Relaxed structures from a DFT study of these cases:
- MoCl5 adsorbed on a full inhibitor layer of isopropanol (bound by iPrOH + OH* → C3H7O* + H2O; 3.6 per nm²) on amorphous Al2O3 with 7.2 OH per nm²
- the reaction [C3H7O]* + MoCl5 → Cl* + [C3H7O]MoCl4 at a full inhibitor layer of isopropanol (bound by iPrOH + OH* → C3H7O* + H2O; 3.6 per nm²) on amorphous Al2O3 with 7.2 OH per nm²
- the reaction O-H* + MoCl5 → O-MoCl4* + HCl at a full inhibitor layer of isopropanol (bound by iPrOH + OH* → C3H7O* + H2O; 3.6 per nm²) on amorphous Al2O3 with 7.2 OH per nm²
- the reaction MoCl5 → MoCl4* + Cl* at a full inhibitor layer of isopropanol (bound by iPrOH + OH* → C3H7O* + H2O; 3.6 per nm²) on amorphous Al2O3 with 7.2 OH per nm²
- MoCl5 adsorbed on a full inhibitor layer of isopropanol (bound by iPrOH + OH* → C3H7O* + H2O; 3.6 per nm²), less one molecule per cell, on amorphous Al2O3 with 7.2 OH per nm²
- the reaction MoCl5 → MoCl4* + Cl* at a full inhibitor layer of isopropanol (bound by iPrOH + OH* → C3H7O* + H2O; 3.6 per nm²), less one molecule per cell, on amorphous Al2O3 with 7.2 OH per nm²
- the reaction [C3H7O]* + MoCl5 → Cl* + [C3H7O]MoCl4 at a full inhibitor layer of isopropanol (bound by iPrOH + OH* → C3H7O* + H2O; 3.6 per nm²), less one molecule per cell, on amorphous Al2O3 with 7.2 OH per nm²
- the reaction O-H* + MoCl5 → O-MoCl4* + HCl at a full inhibitor layer of isopropanol (bound by iPrOH + OH* → C3H7O* + H2O; 3.6 per nm²), less one molecule per cell, on amorphous Al2O3 with 7.2 OH per nm²

They can include metastable forms and reference structures, such as a clean host or a free molecule. Learned potentials proposed many of the starting structures, and made any amorphous part.

A slab (Al36C12H38O61), relaxed in r2SCAN+rVV10 with the first 52 atoms held:
147
Lattice="10.3634 0 0 -0.0736 10.699 0 0 0 27.5" pbc="T T F"
H 0.559 4.656 6
H 9.607 0.713 6.199
H 5.632 10.403 6.731
O 0.467 5.129 6.829
O 9.748 10.666 6.761
H 9.216 6.821 7.071
O 5.081 10.394 7.52
H 5.85 3.325 7.611
H 1.074 0.032 7.696
O 8.667 6.339 7.703
O 9.895 2.857 7.856
O 7.309 9.059 7.923
O 7.394 1.112 8.008
O 5.21 2.731 8.013
O 2.407 3.369 8.13
Al 9.449 4.684 8.081
Al 1.776 5.05 8.104
O 2.843 6.349 8.106
Al 8.641 10.293 8.097
O 1.708 0.529 8.281
Al 1.059 2.227 8.485
Al 5.694 1.061 8.626
O 7.882 4.029 8.639
O 9.609 8.793 8.656
Al 8.473 2.212 8.85
Al 5.698 9.097 8.78
Al 8.071 7.672 8.858
O 3.776 9.044 9.201
Al 3.864 3.176 9.336
O 0.419 4.942 9.326
O 9.387 0.712 9.424
Al 3.141 7.388 9.432
O 4.031 1.361 9.509
O 6.329 7.542 9.528
Al 2.936 10.63 9.5
O 5.972 10.427 9.972
Al 6.879 4.149 10.114
O 0.801 2.328 10.245
O 5.134 4.168 10.174
Al 10.305 8.272 10.16
O 1.593 7.613 10.329
O 9.011 7.104 10.36
O 7.605 2.534 10.503
O 2.728 4.054 10.619
Al 0.226 0.58 10.739
O 4.096 6.629 10.674
Al 0.954 4.024 10.781
O 1.936 10.629 10.955
O 7.274 5.504 11.122
Al 5.875 6.843 11.183
O 9.971 9.604 11.252
Al 4.009 4.947 11.604
Al 5.885 10.123 11.642
Al 8.891 5.927 11.703
O 10.055 4.54 11.958
Al 8.014 1.818 12.088
Al 1.991 7.271 12.085
O 9.743 1.331 12.212
O 6.374 8.451 12.194
O 4.383 10.536 12.494
O 6.888 0.556 12.57
O 2.465 5.645 12.555
O 5.236 5.969 12.615
O 0.274 7.429 12.68
Al 2.546 10.395 12.699
O 4.512 3.567 12.756
Al 10.086 9.127 12.899
O 2.731 8.535 13.07
O 7.636 3.128 13.179
O 2.294 1.428 13.32
O 8.615 5.922 13.514
O 0.864 10.224 13.553
Al 0.376 1.203 13.722
Al 3.489 2.585 13.811
Al 6.01 3.337 13.768
Al 9.666 4.349 13.819
Al 7.064 8.514 13.877
Al 5.328 0.236 14.041
O 8.817 8.614 13.973
Al 2.263 5.348 14.297
Al 5.132 6.144 14.316
O 0.299 2.904 14.376
O 5.067 1.919 14.481
O 0.545 5.504 14.538
Al 9.972 7.04 14.466
H 1.247 3.243 14.667
O 2.629 3.736 14.785
O 3.488 6.556 14.838
O 6.49 7.147 14.804
O 6.603 10 14.78
O 9.347 0.929 14.92
O 6.044 4.718 14.901
Al 2.875 8.32 14.946
O 3.848 10.018 14.893
Al 7.641 5.628 15.094
O 1.023 8.023 15.226
O 8.648 4.131 15.354
Al 8.008 10.664 15.687
Al 9.134 2.5 15.899
O 8.853 6.747 15.944
H 3.875 10.063 15.869
H 0.825 8.33 16.121
H 8.545 7.607 16.308
O 7.599 1.549 16.472
O 3.231 8.561 16.679
O 8.416 9.391 16.793
H 4.922 1.269 16.968
H 1.618 3.093 17.001
H 5.934 3.583 17.081
H 4.13 5.941 17.118
O 10.055 2.438 17.341
H 0.177 5.088 17.265
H 5.782 10.549 17.501
H 0.582 9.67 17.622
C 5.627 0.897 17.715
C 6.879 1.753 17.715
H 5.249 7.194 17.704
C 0.853 3.1 17.793
C 3.177 7.768 17.84
C 6.568 3.223 17.894
H 7.488 3.813 17.924
C 4.281 6.711 17.874
H 2.204 7.25 17.892
H 0.002 8.011 17.994
C 0.546 4.55 18.14
C 8.855 9.536 18.144
C 10.293 9.071 18.264
H 8.823 10.598 18.425
H 7.548 1.432 18.521
H 1.44 5.058 18.512
H 5.144 0.937 18.692
H 1.601 1.305 18.727
H 6.043 3.372 18.839
H 7.987 7.676 18.792
H 10.143 4.588 18.92
H 4.311 6.222 18.852
H 6.901 9.065 18.949
C 1.406 2.346 18.992
H 2.607 9.509 18.993
C 3.311 8.68 19.053
C 7.936 8.738 19.053
H 4.321 9.096 19.085
H 2.337 2.797 19.341
H 0.292 9.174 19.288
H 0.682 2.363 19.811
H 3.135 8.135 19.982
H 8.23 8.846 20.099

A slab (Al36C12H38O61), relaxed in r2SCAN+rVV10 with the first 52 atoms held:
147
Lattice="10.3634 0 0 -0.0736 10.699 0 0 0 27.5" pbc="T T F"
H 0.559 4.656 6
H 9.607 0.713 6.199
H 5.632 10.403 6.731
O 0.467 5.129 6.829
O 9.748 10.666 6.761
H 9.216 6.821 7.071
O 5.081 10.394 7.52
H 5.85 3.325 7.611
H 1.074 0.032 7.696
O 8.667 6.339 7.703
O 9.895 2.857 7.856
O 7.309 9.059 7.923
O 7.394 1.112 8.008
O 5.21 2.731 8.013
O 2.407 3.369 8.13
Al 9.449 4.684 8.081
Al 1.776 5.05 8.104
O 2.843 6.349 8.106
Al 8.641 10.293 8.097
O 1.708 0.529 8.281
Al 1.059 2.227 8.485
Al 5.694 1.061 8.626
O 7.882 4.029 8.639
O 9.609 8.793 8.656
Al 8.473 2.212 8.85
Al 5.698 9.097 8.78
Al 8.071 7.672 8.858
O 3.776 9.044 9.201
Al 3.864 3.176 9.336
O 0.419 4.942 9.326
O 9.387 0.712 9.424
Al 3.141 7.388 9.432
O 4.031 1.361 9.509
O 6.329 7.542 9.528
Al 2.936 10.63 9.5
O 5.972 10.427 9.972
Al 6.879 4.149 10.114
O 0.801 2.328 10.245
O 5.134 4.168 10.174
Al 10.305 8.272 10.16
O 1.593 7.613 10.329
O 9.011 7.104 10.36
O 7.605 2.534 10.503
O 2.728 4.054 10.619
Al 0.226 0.58 10.739
O 4.096 6.629 10.674
Al 0.954 4.024 10.781
O 1.936 10.629 10.955
O 7.274 5.504 11.122
Al 5.875 6.843 11.183
O 9.971 9.604 11.252
Al 4.009 4.947 11.604
Al 5.886 10.118 11.641
Al 8.892 5.929 11.699
O 10.051 4.544 11.946
Al 8.014 1.812 12.088
Al 1.987 7.269 12.083
O 9.738 1.318 12.216
O 6.377 8.451 12.202
O 4.391 10.525 12.506
O 6.889 0.546 12.58
O 2.478 5.653 12.566
O 5.237 5.97 12.618
O 4.523 3.565 12.748
O 0.266 7.421 12.664
Al 2.551 10.395 12.695
Al 10.092 9.123 12.898
O 2.724 8.536 13.068
O 7.642 3.127 13.174
O 2.314 1.416 13.33
O 8.608 5.913 13.509
O 0.866 10.226 13.55
Al 0.382 1.204 13.725
Al 3.502 2.584 13.809
Al 6.016 3.342 13.763
Al 9.659 4.339 13.805
Al 7.071 8.521 13.885
Al 5.365 0.23 14.042
O 8.821 8.612 13.969
O 0.316 2.916 14.306
Al 2.267 5.353 14.308
Al 5.13 6.145 14.319
O 5.086 1.911 14.466
O 0.542 5.497 14.522
Al 9.963 7.028 14.453
H 1.247 3.246 14.624
O 2.653 3.743 14.779
O 6.488 7.151 14.806
O 6.643 10.009 14.818
O 6.046 4.718 14.907
O 3.496 6.572 14.87
Al 2.846 8.325 14.939
O 3.898 9.976 14.911
O 9.375 0.948 14.959
Al 7.642 5.623 15.087
O 0.992 8.024 15.183
O 8.639 4.116 15.353
Al 8.072 10.633 15.733
Al 9.144 2.51 15.936
O 8.855 6.728 15.929
H 3.864 10.056 15.883
H 0.876 8.24 16.119
H 8.572 7.589 16.314
O 7.697 1.483 16.608
O 2.967 8.568 16.713
H 4.993 1.827 16.828
H 0.938 4.334 16.766
O 8.513 9.347 16.82
H 5.62 8.251 16.981
H 2.51 2.471 17.232
O 10.252 2.62 17.236
H 5.819 3.327 17.233
H 3.659 6.753 17.397
C 5.612 2.311 17.58
C 0.759 3.663 17.619
C 3.616 7.81 17.708
H 0.738 9.536 17.702
H 0.039 0.432 17.784
C 6.899 1.557 17.827
C 5.043 8.309 17.906
C 2.087 3.062 18.046
H 6.658 0.517 18.083
H 5.02 9.354 18.234
C 8.985 9.46 18.17
C -0.018 10.132 18.222
H 2.805 3.844 18.307
H 9.754 7.444 18.293
H 9.566 4.948 18.386
H 5.043 2.373 18.51
H 7.889 3.231 18.749
C 0.133 4.491 18.732
H 8.046 7.592 18.727
H 5.563 7.727 18.673
H 8.269 10.069 18.739
C 9.022 8.078 18.797
H 1.942 2.411 18.913
H 1.807 7.534 18.859
C 7.7 2.175 18.952
H 0.807 5.292 19.046
C 2.827 7.891 19.005
H 8.665 1.687 19.08
H 2.777 8.929 19.346
H 0.312 10.232 19.26
H 10.28 3.861 19.598
H 3.295 7.289 19.788
H 7.131 2.102 19.881
H 9.299 8.145 19.851

A slab (Al36C12Cl4H37MoO61, net moment 1 μB), relaxed in r2SCAN+rVV10 with the first 52 atoms held:
151
Lattice="10.3634 0 0 -0.0736 10.699 0 0 0 30" pbc="T T F"
H 0.559 4.656 6
H 9.607 0.713 6.199
H 5.632 10.403 6.731
O 0.467 5.129 6.829
O 9.748 10.666 6.761
H 9.216 6.821 7.071
O 5.081 10.394 7.52
H 5.85 3.325 7.611
H 1.074 0.032 7.696
O 8.667 6.339 7.703
O 9.895 2.857 7.856
O 7.309 9.059 7.923
O 7.394 1.112 8.008
O 5.21 2.731 8.013
O 2.407 3.369 8.13
Al 9.449 4.684 8.081
Al 1.776 5.05 8.104
O 2.843 6.349 8.106
Al 8.641 10.293 8.097
O 1.708 0.529 8.281
Al 1.059 2.227 8.485
Al 5.694 1.061 8.626
O 7.882 4.029 8.639
O 9.609 8.793 8.656
Al 8.473 2.212 8.85
Al 5.698 9.097 8.78
Al 8.071 7.672 8.858
O 3.776 9.044 9.201
Al 3.864 3.176 9.336
O 0.419 4.942 9.326
O 9.387 0.712 9.424
Al 3.141 7.388 9.432
O 4.031 1.361 9.509
O 6.329 7.542 9.528
Al 2.936 10.63 9.5
O 5.972 10.427 9.972
Al 6.879 4.149 10.114
O 0.801 2.328 10.245
O 5.134 4.168 10.174
Al 10.305 8.272 10.16
O 1.593 7.613 10.329
O 9.011 7.104 10.36
O 7.605 2.534 10.503
O 2.728 4.054 10.619
Al 0.226 0.58 10.739
O 4.096 6.629 10.674
Al 0.954 4.024 10.781
O 1.936 10.629 10.955
O 7.274 5.504 11.122
Al 5.875 6.843 11.183
O 9.971 9.604 11.252
Al 4.009 4.947 11.604
Al 8.891 5.922 11.691
Al 5.922 10.143 11.682
O 10.054 4.534 11.95
Al 8.076 1.794 12.064
Al 1.979 7.267 12.073
O 9.814 1.353 12.224
O 6.348 8.431 12.208
O 7.139 0.417 12.476
O 2.466 5.649 12.553
O 5.223 5.954 12.604
O 0.259 7.42 12.659
Al 2.534 10.393 12.688
O 4.425 10.496 12.655
O 4.517 3.539 12.754
Al 10.051 9.121 12.888
O 2.724 8.536 13.066
O 7.661 3.103 13.159
O 2.33 1.378 13.39
O 8.605 5.9 13.494
O 0.848 10.199 13.544
Al 6.029 3.291 13.742
Al 0.368 1.176 13.769
Al 3.512 2.569 13.841
Al 9.639 4.313 13.797
Al 7.051 8.556 13.882
O 8.806 8.596 13.974
Al 5.136 0.112 14.319
Al 2.249 5.328 14.281
Al 5.123 6.138 14.296
O 0.304 2.892 14.373
Al 9.946 7.011 14.43
O 5.096 1.866 14.47
O 0.536 5.488 14.521
H 1.231 3.226 14.683
O 2.655 3.742 14.788
O 3.467 6.576 14.84
O 6.466 7.16 14.79
O 6.585 10.032 14.848
O 6.039 4.706 14.857
Al 2.8 8.284 14.903
O 9.3 0.948 14.966
Al 7.626 5.617 15.061
O 0.982 8.004 15.217
O 3.759 9.862 15.221
O 8.628 4.114 15.338
Al 7.999 10.678 15.826
O 8.836 6.729 15.891
H 0.653 8.651 15.864
Al 9.182 2.527 15.951
H 8.566 7.599 16.259
Cl 1.247 0.068 16.569
O 7.762 1.548 16.736
O 8.543 9.327 16.811
H 6.037 3.552 16.865
H 5.061 6.937 16.859
O 2.961 8.256 16.93
Cl 3.867 1.721 17.169
H 1.569 3.814 17.227
H 2.33 6.352 17.158
Mo 3.285 10.178 17.234
O 10.238 2.653 17.288
H 9.978 5.344 17.312
H 4.403 5.357 17.323
C 4.454 6.412 17.594
C 3.041 6.999 17.681
C 6.607 3.416 17.781
H 7.468 4.092 17.776
C 7.054 1.979 17.944
C 0.729 3.583 17.905
Cl 5.431 9.621 17.853
H 6.174 1.342 18.011
H 7.14 7.465 18.047
C -0.023 4.867 18.221
C 8.461 9.174 18.24
H 8.821 7.042 18.426
H 0.202 8.872 18.505
H 5.971 3.688 18.626
H 4.968 6.499 18.552
C 8.025 7.764 18.611
H 7.701 9.861 18.614
H 10.062 10.548 18.75
H 0.609 5.572 18.762
H 9.484 4.639 18.863
C 9.775 9.509 18.908
H 1.745 2.001 18.968
H 8.796 2.411 19.135
C 2.622 7.133 19.124
C 7.883 1.825 19.204
C 1.298 2.971 19.177
H 1.624 7.552 19.242
H 8.155 0.794 19.407
Cl 2.677 10.294 19.451
H 2.068 3.617 19.609
H 2.628 6.129 19.553
H 3.331 7.739 19.685
H 7.774 7.73 19.674
H 0.51 2.834 19.922
H 7.287 2.183 20.047
H 9.711 9.329 19.984

A slab (Al36C12H38O61), relaxed in r2SCAN+rVV10 with the first 52 atoms held:
147
Lattice="10.3634 0 0 -0.0736 10.699 0 0 0 27.5" pbc="T T F"
H 0.559 4.656 6
H 9.607 0.713 6.199
H 5.632 10.403 6.731
O 0.467 5.129 6.829
O 9.748 10.666 6.761
H 9.216 6.821 7.071
O 5.081 10.394 7.52
H 5.85 3.325 7.611
H 1.074 0.032 7.696
O 8.667 6.339 7.703
O 9.895 2.857 7.856
O 7.309 9.059 7.923
O 7.394 1.112 8.008
O 5.21 2.731 8.013
O 2.407 3.369 8.13
Al 9.449 4.684 8.081
Al 1.776 5.05 8.104
O 2.843 6.349 8.106
Al 8.641 10.293 8.097
O 1.708 0.529 8.281
Al 1.059 2.227 8.485
Al 5.694 1.061 8.626
O 7.882 4.029 8.639
O 9.609 8.793 8.656
Al 8.473 2.212 8.85
Al 5.698 9.097 8.78
Al 8.071 7.672 8.858
O 3.776 9.044 9.201
Al 3.864 3.176 9.336
O 0.419 4.942 9.326
O 9.387 0.712 9.424
Al 3.141 7.388 9.432
O 4.031 1.361 9.509
O 6.329 7.542 9.528
Al 2.936 10.63 9.5
O 5.972 10.427 9.972
Al 6.879 4.149 10.114
O 0.801 2.328 10.245
O 5.134 4.168 10.174
Al 10.305 8.272 10.16
O 1.593 7.613 10.329
O 9.011 7.104 10.36
O 7.605 2.534 10.503
O 2.728 4.054 10.619
Al 0.226 0.58 10.739
O 4.096 6.629 10.674
Al 0.954 4.024 10.781
O 1.936 10.629 10.955
O 7.274 5.504 11.122
Al 5.875 6.843 11.183
O 9.971 9.604 11.252
Al 4.009 4.947 11.604
Al 5.876 10.122 11.64
Al 8.893 5.924 11.708
O 10.069 4.551 11.961
Al 8.005 1.817 12.093
Al 1.995 7.28 12.081
O 9.725 1.313 12.202
O 6.371 8.456 12.198
O 4.376 10.55 12.49
O 6.865 0.56 12.581
O 2.47 5.647 12.555
O 5.238 5.973 12.613
O 0.29 7.442 12.685
Al 2.543 10.398 12.695
O 4.488 3.603 12.802
Al 10.096 9.142 12.903
O 2.75 8.531 13.071
O 7.609 3.12 13.181
O 2.29 1.444 13.293
O 8.631 5.926 13.517
O 0.881 10.241 13.541
Al 0.36 1.227 13.722
Al 3.501 2.547 13.786
Al 6.011 3.346 13.797
Al 9.703 4.343 13.84
Al 7.077 8.524 13.878
Al 5.352 0.239 14.031
O 8.829 8.613 13.97
Al 2.259 5.386 14.286
Al 5.15 6.159 14.313
O 0.217 2.884 14.38
O 5.057 1.92 14.489
Al 9.972 7.056 14.467
O 0.562 5.526 14.552
H 1.623 3.333 14.85
O 2.583 3.709 14.8
O 3.498 6.543 14.846
O 6.504 7.157 14.802
O 6.61 10 14.788
O 9.374 0.851 14.932
O 6.043 4.732 14.912
Al 2.884 8.333 14.943
O 3.862 10.027 14.887
Al 7.658 5.635 15.099
O 1.033 8.045 15.224
O 8.652 4.155 15.373
Al 8.004 10.671 15.713
Al 9.234 2.501 15.798
O 8.865 6.764 15.949
H 3.904 10.061 15.864
H 0.829 8.402 16.098
H 8.551 7.622 16.316
O 7.609 1.588 16.419
O 3.251 8.562 16.67
O 8.366 9.389 16.832
H 5.761 3.507 17.04
H 5.007 1.121 17.075
H 0.472 4.996 17.109
H 4.241 5.975 17.109
O 10.186 2.389 17.232
H 1.91 4.056 17.569
H 0.469 10.024 17.608
C 6.945 1.82 17.681
H 7.354 3.943 17.684
H 5.312 7.272 17.68
H 5.999 10.526 17.675
C 5.77 0.869 17.816
C 6.506 3.265 17.799
C 3.222 7.765 17.829
C 0.939 4.425 17.915
C 4.366 6.753 17.862
H 2.27 7.207 17.876
H 0.195 8.288 17.989
C 8.81 9.529 18.179
C 0.054 3.25 18.316
C -0.054 9.32 18.261
H 7.68 1.615 18.47
H 8.596 10.548 18.528
H 9.459 3.665 18.68
H 8.267 7.517 18.726
H 5.321 0.956 18.807
H 6.07 3.434 18.786
H 1.107 5.095 18.763
H 4.419 6.266 18.839
C 3.315 8.682 19.041
H 6.979 8.705 18.986
H 2.578 9.482 18.974
H 1.627 2.021 19.111
C 8.056 8.54 19.052
H 4.307 9.139 19.075
H 0.305 9.48 19.279
C 0.676 2.445 19.447
H 0.02 1.62 19.732
H 3.157 8.132 19.971
H 8.357 8.634 20.097
H 0.86 3.067 20.326

A slab (Al36C9ClH31O60), relaxed in r2SCAN+rVV10 with the first 52 atoms held:
137
Lattice="10.3634 0 0 -0.0736 10.699 0 0 0 30" pbc="T T F"
H 0.559 4.656 6
H 9.607 0.713 6.199
H 5.632 10.403 6.731
O 0.467 5.129 6.829
O 9.748 10.666 6.761
H 9.216 6.821 7.071
O 5.081 10.394 7.52
H 5.85 3.325 7.611
H 1.074 0.032 7.696
O 8.667 6.339 7.703
O 9.895 2.857 7.856
O 7.309 9.059 7.923
O 7.394 1.112 8.008
O 5.21 2.731 8.013
O 2.407 3.369 8.13
Al 9.449 4.684 8.081
Al 1.776 5.05 8.104
O 2.843 6.349 8.106
Al 8.641 10.293 8.097
O 1.708 0.529 8.281
Al 1.059 2.227 8.485
Al 5.694 1.061 8.626
O 7.882 4.029 8.639
O 9.609 8.793 8.656
Al 8.473 2.212 8.85
Al 5.698 9.097 8.78
Al 8.071 7.672 8.858
O 3.776 9.044 9.201
Al 3.864 3.176 9.336
O 0.419 4.942 9.326
O 9.387 0.712 9.424
Al 3.141 7.388 9.432
O 4.031 1.361 9.509
O 6.329 7.542 9.528
Al 2.936 10.63 9.5
O 5.972 10.427 9.972
Al 6.879 4.149 10.114
O 0.801 2.328 10.245
O 5.134 4.168 10.174
Al 10.305 8.272 10.16
O 1.593 7.613 10.329
O 9.011 7.104 10.36
O 7.605 2.534 10.503
O 2.728 4.054 10.619
Al 0.226 0.58 10.739
O 4.096 6.629 10.674
Al 0.954 4.024 10.781
O 1.936 10.629 10.955
O 7.274 5.504 11.122
Al 5.875 6.843 11.183
O 9.971 9.604 11.252
Al 4.009 4.947 11.604
Al 5.91 10.101 11.643
Al 8.889 5.949 11.695
Al 8.068 1.697 12.045
O 10.1 4.63 11.967
Al 1.989 7.299 12.095
O 9.792 1.326 12.175
O 6.322 8.401 12.17
O 7.175 0.294 12.452
O 4.438 10.578 12.524
O 2.458 5.647 12.576
O 5.233 5.942 12.602
O 0.305 7.523 12.749
Al 2.55 10.416 12.729
O 4.468 3.575 12.792
Al 10.057 9.227 12.914
O 2.234 1.531 13.15
O 2.793 8.527 13.067
O 7.538 2.769 13.425
O 8.664 6.004 13.498
O 0.893 10.263 13.551
Al 0.418 1.262 13.751
Al 3.426 2.561 13.775
Al 5.911 3.306 13.842
Al 7.037 8.576 13.813
Al 9.835 4.528 13.865
O 8.787 8.691 13.994
Al 5.098 0.18 14.192
O 10.32 2.91 14.215
Al 2.286 5.43 14.314
Al 5.13 6.187 14.291
O 4.954 1.899 14.518
Al 9.985 7.173 14.512
O 0.613 5.64 14.644
O 9.208 0.801 14.722
O 6.493 7.189 14.747
O 3.5 6.59 14.85
O 6.438 9.988 14.782
O 3.421 10.235 14.769
O 2.729 3.801 14.875
O 6.035 4.749 14.866
Al 8.648 2.517 14.968
Al 7.637 5.725 15.049
Al 2.853 8.388 14.96
O 8.611 4.261 15.302
O 1.026 8.142 15.297
H 3.035 0.058 15.486
H 2.167 3.304 15.527
Al 7.921 10.647 15.626
O 8.835 6.835 15.942
H 0.81 8.586 16.127
O 7.519 1.642 16.226
Cl 1.724 1.382 16.289
H 8.507 7.684 16.313
O 3.435 8.601 16.6
O 8.314 9.459 16.819
H 4.878 1.321 17.038
H 5.799 3.667 17.008
H 4.562 6.054 17.045
C 6.906 1.892 17.528
H 5.843 10.649 17.484
H 7.448 3.982 17.59
H 5.531 7.435 17.603
H 0.501 9.834 17.612
C 5.691 0.999 17.692
C 6.566 3.352 17.714
H 2.5 7.152 17.742
C 3.413 7.777 17.735
C 4.627 6.848 17.79
H -0.006 8.138 17.957
C 10.245 9.189 18.243
C 8.787 9.6 18.158
H 7.663 1.615 18.271
H 8.718 10.655 18.457
H 5.327 1.056 18.72
H 6.181 3.497 18.725
H 4.714 6.376 18.772
H 7.978 7.713 18.803
H 2.609 9.421 18.882
C 3.394 8.671 18.971
H 6.87 9.076 19.012
C 7.914 8.769 19.081
H 4.348 9.196 19.054
H 0.252 9.289 19.265
H 3.237 8.091 19.883
H 8.239 8.869 20.118

A molecule (C3Cl4H7MoO, net moment 1 μB), relaxed in r2SCAN+rVV10:
16
C3Cl4H7MoO
C -0.085 1.706 0.152
C -0.773 0.363 0.086
C -1.75 0.103 1.207
O 0.24 -0.681 0.147
H 0.447 1.817 1.098
H 0.617 1.822 -0.674
H -0.833 2.496 0.08
H -1.239 0.215 -0.896
H -2.56 0.83 1.146
H -2.176 -0.896 1.131
H -1.261 0.209 2.176
Mo 1.545 -1.404 -0.838
Cl 0.436 -0.691 -2.77
Cl 2.767 -2.148 0.983
Cl 1.293 -3.542 -1.518
Cl 3.333 -0.197 -1.509

A slab (Al36C9Cl5H32MoO61, net moment 1 μB), relaxed in r2SCAN+rVV10 with the first 52 atoms held:
144
Lattice="10.3634 0 0 -0.0736 10.699 0 0 0 30" pbc="T T F"
H 0.559 4.656 6
H 9.607 0.713 6.199
H 5.632 10.403 6.731
O 0.467 5.129 6.829
O 9.748 10.666 6.761
H 9.216 6.821 7.071
O 5.081 10.394 7.52
H 5.85 3.325 7.611
H 1.074 0.032 7.696
O 8.667 6.339 7.703
O 9.895 2.857 7.856
O 7.309 9.059 7.923
O 7.394 1.112 8.008
O 5.21 2.731 8.013
O 2.407 3.369 8.13
Al 9.449 4.684 8.081
Al 1.776 5.05 8.104
O 2.843 6.349 8.106
Al 8.641 10.293 8.097
O 1.708 0.529 8.281
Al 1.059 2.227 8.485
Al 5.694 1.061 8.626
O 7.882 4.029 8.639
O 9.609 8.793 8.656
Al 8.473 2.212 8.85
Al 5.698 9.097 8.78
Al 8.071 7.672 8.858
O 3.776 9.044 9.201
Al 3.864 3.176 9.336
O 0.419 4.942 9.326
O 9.387 0.712 9.424
Al 3.141 7.388 9.432
O 4.031 1.361 9.509
O 6.329 7.542 9.528
Al 2.936 10.63 9.5
O 5.972 10.427 9.972
Al 6.879 4.149 10.114
O 0.801 2.328 10.245
O 5.134 4.168 10.174
Al 10.305 8.272 10.16
O 1.593 7.613 10.329
O 9.011 7.104 10.36
O 7.605 2.534 10.503
O 2.728 4.054 10.619
Al 0.226 0.58 10.739
O 4.096 6.629 10.674
Al 0.954 4.024 10.781
O 1.936 10.629 10.955
O 7.274 5.504 11.122
Al 5.875 6.843 11.183
O 9.971 9.604 11.252
Al 4.009 4.947 11.604
Al 5.89 10.118 11.639
Al 8.889 5.928 11.711
O 10.041 4.528 11.949
Al 8.02 1.818 12.088
Al 2.003 7.263 12.07
O 9.74 1.314 12.223
O 6.387 8.46 12.203
O 4.39 10.52 12.503
O 6.879 0.562 12.582
O 2.484 5.648 12.558
O 5.232 5.978 12.616
O 0.271 7.408 12.628
O 4.536 3.561 12.743
Al 2.55 10.396 12.687
Al 10.108 9.114 12.893
O 2.724 8.538 13.058
O 7.686 3.127 13.204
O 2.309 1.418 13.329
O 8.596 5.91 13.526
O 0.871 10.224 13.554
Al 0.371 1.193 13.733
Al 3.508 2.584 13.803
Al 6.035 3.349 13.765
Al 9.59 4.33 13.822
Al 7.099 8.513 13.882
Al 5.37 0.229 14.026
O 8.843 8.594 13.96
Al 2.276 5.343 14.296
Al 5.153 6.157 14.319
O 0.273 2.894 14.368
Al 9.964 6.995 14.376
O 5.09 1.905 14.457
O 0.552 5.47 14.5
H 1.213 3.245 14.645
O 2.64 3.729 14.773
O 6.509 7.164 14.803
O 6.655 10.014 14.812
O 6.04 4.715 14.892
O 3.501 6.581 14.855
Al 2.844 8.318 14.93
O 3.909 9.942 14.918
O 9.369 0.903 14.988
O 0.992 8.016 15.128
Al 7.604 5.64 15.288
O 8.644 4.122 15.422
Al 8.059 0.021 15.764
Al 9.202 2.512 15.945
O 8.977 6.743 15.891
H 3.844 10.128 15.869
H 0.713 8.411 15.961
H 1.807 0.954 16.08
O 7.659 1.59 16.586
H 9.447 6.338 16.628
O 2.955 8.603 16.73
H 4.96 1.742 16.841
H 5.626 3.365 16.992
H 1.876 6.025 16.987
O 8.443 9.508 17.021
H 1.814 3.212 17.096
C 1.838 1.074 17.168
O 10.259 2.488 17.282
H 2.879 0.97 17.486
C 5.533 2.4 17.492
H 9.255 9.779 17.469
H 1.266 0.255 17.617
C 1.256 2.413 17.608
Cl 6.749 6.065 17.616
Cl 5.636 9.138 17.608
H 3.47 6.192 17.749
C 6.89 1.818 17.817
C 2.417 6.48 17.819
C 2.308 8.002 17.811
H 1.218 8.254 17.76
H 6.755 0.829 18.266
H 4.976 2.544 18.42
H 7.853 3.672 18.35
Mo 7.412 8.254 18.641
H 2.005 6.074 18.745
C 7.667 2.685 18.779
Cl 9.49 7.307 18.872
H 8.622 2.237 19.041
C 1.406 2.6 19.111
C 2.784 8.588 19.132
H 2.809 9.677 19.086
H 2.457 2.607 19.408
H 0.95 3.543 19.416
H 3.789 8.221 19.363
H 0.898 1.789 19.641
H 7.073 2.823 19.685
H 2.119 8.285 19.942
Cl 8.038 10.04 19.939
Cl 6.33 7.399 20.434
